Relaxed structures: Ni6Zn2C

Films of Ni6Zn2C with (111) faces were cut to different thicknesses. Each has the bulk's composition, and bare surfaces. Indices refer to the conventional cell of the ordered crystal (Fm-3m). The in-plane lattice was held at the bulk's, and all atoms relaxed.

Ni6Zn2C (Fm-3m), relaxed in r2SCAN+rVV10:
{"group": "Fm-3m", "cell": {"a": 7.202}, "sites": [["C", "4a", 0, 0, 0], ["Ni", "24e", 0, 0, 0.2569], ["Zn", "8c", 0.25, 0.25, 0.25]]}

The (111) surface of Ni6Zn2C (Fm-3m), 4.2 Å film, relaxed in r2SCAN:
9
Lattice="5.1094 0 0 -2.5547 4.4249 0 0 0 15.1357" pbc="T T F"
Zn 0 0 6.42
Ni 2.555 0.066 6.555
Ni 1.334 2.18 6.555
Ni 3.775 2.18 6.555
C 0 2.95 7.568
Ni 0 1.409 8.581
Ni -1.334 3.72 8.581
Ni 1.334 3.72 8.581
Zn 2.555 1.475 8.716

The (111) surface of Ni6Zn2C (Fm-3m), 4.2 Å film, relaxed in PBEsol:
9
Lattice="5.0951 0 0 -2.5476 4.4125 0 0 0 15.1357" pbc="T T F"
Zn 0 0 6.427
Ni 2.548 0.065 6.554
Ni 1.33 2.174 6.554
Ni 3.765 2.174 6.554
C 0 2.942 7.568
Ni 0 1.406 8.582
Ni -1.33 3.709 8.582
Ni 1.33 3.709 8.582
Zn 2.548 1.471 8.709

The (111) surface of Ni6Zn2C (Fm-3m), 4.2 Å film, relaxed in r2SCAN+rVV10:
9
Lattice="5.0924 0 0 -2.5462 4.4102 0 0 0 15.1357" pbc="T T F"
Zn 0 0 6.42
Ni 2.546 0.066 6.553
Ni 1.33 2.172 6.553
Ni 3.762 2.172 6.553
C 0 2.94 7.568
Ni 0 1.404 8.583
Ni -1.33 3.708 8.583
Ni 1.33 3.708 8.583
Zn 2.546 1.47 8.716

The (111) surface of Ni6Zn2C (Fm-3m), 8.3 Å film, relaxed in r2SCAN:
18
Lattice="5.1094 0 0 -2.5547 4.4249 0 0 0 19.2958" pbc="T T F"
Zn 0 0 6.394
Ni 2.555 0.067 6.553
Ni 1.335 2.179 6.553
Ni 3.774 2.179 6.553
C 0 2.95 7.541
Ni 0 1.429 8.628
Zn 2.555 1.475 8.634
Ni -1.317 3.711 8.628
Ni 1.317 3.711 8.628
Ni 1.237 0.714 10.668
Ni 3.872 0.714 10.668
Zn 0 2.95 10.662
Ni 2.555 2.996 10.668
C 2.555 1.475 11.755
Ni -1.219 2.246 12.743
Ni 1.219 2.246 12.743
Ni 0 4.358 12.743
Zn 0 0 12.902

The (111) surface of Ni6Zn2C (Fm-3m), 8.3 Å film, relaxed in PBEsol:
18
Lattice="5.0951 0 0 -2.5476 4.4125 0 0 0 19.2958" pbc="T T F"
Zn 0 0 6.41
Ni 2.548 0.067 6.559
Ni 1.332 2.173 6.559
Ni 3.764 2.173 6.559
C 0 2.942 7.547
Ni 0 1.424 8.63
Zn 2.548 1.471 8.637
Ni -1.314 3.7 8.63
Ni 1.314 3.7 8.63
Ni 1.234 0.712 10.665
Ni 3.862 0.712 10.665
Zn 0 2.942 10.659
Ni 2.548 2.988 10.665
C 2.548 1.471 11.749
Ni -1.216 2.24 12.737
Ni 1.216 2.24 12.737
Ni 0 4.346 12.737
Zn 0 0 12.886

The (111) surface of Ni6Zn2C (Fm-3m), 8.3 Å film, relaxed in r2SCAN+rVV10:
18
Lattice="5.0924 0 0 -2.5462 4.4102 0 0 0 19.2958" pbc="T T F"
Zn 0 0 6.401
Ni 2.546 0.068 6.557
Ni 1.332 2.171 6.557
Ni 3.761 2.171 6.557
C 0 2.94 7.546
Ni 0 1.423 8.631
Zn 2.546 1.47 8.637
Ni -1.314 3.699 8.631
Ni 1.314 3.699 8.631
Ni 1.232 0.711 10.664
Ni 3.86 0.711 10.664
Zn 0 2.94 10.659
Ni 2.546 2.987 10.664
C 2.546 1.47 11.75
Ni -1.214 2.239 12.739
Ni 1.214 2.239 12.739
Ni 0 4.342 12.739
Zn 0 0 12.895

The (111) surface of Ni6Zn2C (Fm-3m), 12.5 Å film, relaxed in r2SCAN:
27
Lattice="5.1094 0 0 -2.5547 4.4249 0 0 0 23.456" pbc="T T F"
Zn 0 0 6.388
Ni 2.555 0.066 6.547
Ni 1.335 2.179 6.547
Ni 3.775 2.179 6.547
C 0 2.95 7.535
Ni 0 1.429 8.624
Zn 2.555 1.475 8.62
Ni -1.317 3.71 8.624
Ni 1.317 3.71 8.624
Ni 1.243 0.718 10.658
Ni 3.867 0.718 10.658
Zn 0 2.95 10.674
Ni 2.555 2.99 10.658
C 2.555 1.475 11.728
Zn 0 0 12.782
Ni -1.243 2.232 12.798
Ni 1.243 2.232 12.798
Ni 0 4.385 12.798
Ni 0 1.521 14.832
Zn 2.555 1.475 14.836
Ni -1.237 3.664 14.832
Ni 1.237 3.664 14.832
C 0 0 15.921
Ni 1.335 0.771 16.909
Ni 3.775 0.771 16.909
Ni 2.555 2.884 16.909
Zn 0 2.95 17.068

The (111) surface of Ni6Zn2C (Fm-3m), 12.5 Å film, relaxed in PBEsol:
27
Lattice="5.0951 0 0 -2.5476 4.4125 0 0 0 23.456" pbc="T T F"
Zn 0 0 6.41
Ni 2.548 0.066 6.559
Ni 1.331 2.173 6.559
Ni 3.764 2.173 6.559
C 0 2.942 7.547
Ni 0 1.425 8.633
Zn 2.548 1.471 8.629
Ni -1.314 3.7 8.633
Ni 1.314 3.7 8.633
Ni 1.239 0.715 10.661
Ni 3.856 0.715 10.661
Zn 0 2.942 10.677
Ni 2.548 2.982 10.661
C 2.548 1.471 11.728
Zn 0 0 12.779
Ni -1.239 2.226 12.795
Ni 1.239 2.226 12.795
Ni 0 4.372 12.795
Ni 0 1.517 14.823
Zn 2.548 1.471 14.827
Ni -1.234 3.654 14.823
Ni 1.234 3.654 14.823
C 0 0 15.909
Ni 1.331 0.768 16.897
Ni 3.764 0.768 16.897
Ni 2.548 2.876 16.897
Zn 0 2.942 17.046

The (111) surface of Ni6Zn2C (Fm-3m), 12.5 Å film, relaxed in r2SCAN+rVV10:
27
Lattice="5.0924 0 0 -2.5462 4.4102 0 0 0 23.456" pbc="T T F"
Zn 0 0 6.402
Ni 2.546 0.067 6.557
Ni 1.331 2.172 6.557
Ni 3.761 2.172 6.557
C 0 2.94 7.546
Ni 0 1.423 8.635
Zn 2.546 1.47 8.629
Ni -1.314 3.699 8.635
Ni 1.314 3.699 8.635
Ni 1.237 0.714 10.661
Ni 3.855 0.714 10.661
Zn 0 2.94 10.677
Ni 2.546 2.981 10.661
C 2.546 1.47 11.728
Zn 0 0 12.779
Ni -1.237 2.226 12.795
Ni 1.237 2.226 12.795
Ni 0 4.369 12.795
Ni 0 1.517 14.821
Zn 2.546 1.47 14.827
Ni -1.232 3.652 14.821
Ni 1.232 3.652 14.821
C 0 0 15.909
Ni 1.331 0.768 16.899
Ni 3.761 0.768 16.899
Ni 2.546 2.873 16.899
Zn 0 2.94 17.054

The (111) surface of Ni6Zn2C (Fm-3m), 16.6 Å film, relaxed in r2SCAN:
36
Lattice="5.1094 0 0 -2.5547 4.4249 0 0 0 27.6161" pbc="T T F"
Zn 0 0 6.382
Ni 2.555 0.066 6.541
Ni 1.334 2.179 6.541
Ni 3.775 2.179 6.541
C 0 2.95 7.529
Ni 0 1.428 8.619
Zn 2.555 1.475 8.612
Ni -1.318 3.711 8.619
Ni 1.318 3.711 8.619
Ni 1.244 0.718 10.653
Ni 3.865 0.718 10.653
Zn 0 2.95 10.668
Ni 2.555 2.988 10.653
C 2.555 1.475 11.723
Zn 0 0 12.766
Ni -1.243 2.232 12.794
Ni 1.243 2.232 12.794
Ni 0 4.385 12.794
Ni 0 1.515 14.823
Zn 2.555 1.475 14.85
Ni -1.243 3.668 14.823
Ni 1.243 3.668 14.823
C 0 0 15.894
Zn 0 2.95 16.948
Ni 1.311 0.757 16.963
Ni 3.799 0.757 16.963
Ni 2.555 2.911 16.963
Zn 0 0 19.004
Ni 2.555 0.047 18.997
Ni 1.318 2.189 18.997
Ni 3.792 2.189 18.997
C 0 2.95 20.087
Ni 0 1.409 21.075
Ni -1.334 3.72 21.075
Ni 1.334 3.72 21.075
Zn 2.555 1.475 21.234

The (111) surface of Ni6Zn2C (Fm-3m), 16.6 Å film, relaxed in PBEsol:
36
Lattice="5.0951 0 0 -2.5476 4.4125 0 0 0 27.6161" pbc="T T F"
Zn 0 0 6.41
Ni 2.548 0.066 6.559
Ni 1.331 2.173 6.559
Ni 3.764 2.173 6.559
C 0 2.942 7.547
Ni 0 1.424 8.633
Zn 2.548 1.471 8.627
Ni -1.314 3.7 8.633
Ni 1.314 3.7 8.633
Ni 1.24 0.716 10.661
Ni 3.855 0.716 10.661
Zn 0 2.942 10.677
Ni 2.548 2.981 10.661
C 2.548 1.471 11.728
Zn 0 0 12.77
Ni -1.239 2.226 12.796
Ni 1.239 2.226 12.796
Ni 0 4.373 12.796
Ni 0 1.511 14.82
Zn 2.548 1.471 14.847
Ni -1.239 3.657 14.82
Ni 1.239 3.657 14.82
C 0 0 15.888
Zn 0 2.942 16.939
Ni 1.308 0.755 16.955
Ni 3.787 0.755 16.955
Ni 2.548 2.903 16.955
Zn 0 0 18.989
Ni 2.548 0.047 18.983
Ni 1.314 2.183 18.983
Ni 3.781 2.183 18.983
C 0 2.942 20.069
Ni 0 1.405 21.058
Ni -1.331 3.71 21.058
Ni 1.331 3.71 21.058
Zn 2.548 1.471 21.206

The (111) surface of Ni6Zn2C (Fm-3m), 16.6 Å film, relaxed in r2SCAN+rVV10:
36
Lattice="5.0924 0 0 -2.5462 4.4102 0 0 0 27.6161" pbc="T T F"
Zn 0 0 6.403
Ni 2.546 0.067 6.558
Ni 1.331 2.172 6.558
Ni 3.762 2.172 6.558
C 0 2.94 7.547
Ni 0 1.422 8.636
Zn 2.546 1.47 8.628
Ni -1.314 3.699 8.636
Ni 1.314 3.699 8.636
Ni 1.238 0.715 10.662
Ni 3.854 0.715 10.662
Zn 0 2.94 10.678
Ni 2.546 2.98 10.662
C 2.546 1.47 11.729
Zn 0 0 12.77
Ni -1.238 2.226 12.798
Ni 1.238 2.226 12.798
Ni 0 4.369 12.798
Ni 0 1.511 14.818
Zn 2.546 1.47 14.846
Ni -1.238 3.655 14.818
Ni 1.238 3.655 14.818
C 0 0 15.887
Zn 0 2.94 16.938
Ni 1.308 0.755 16.954
Ni 3.785 0.755 16.954
Ni 2.546 2.9 16.954
Zn 0 0 18.988
Ni 2.546 0.048 18.98
Ni 1.314 2.181 18.98
Ni 3.778 2.181 18.98
C 0 2.94 20.069
Ni 0 1.403 21.058
Ni -1.331 3.708 21.058
Ni 1.331 3.708 21.058
Zn 2.546 1.47 21.213
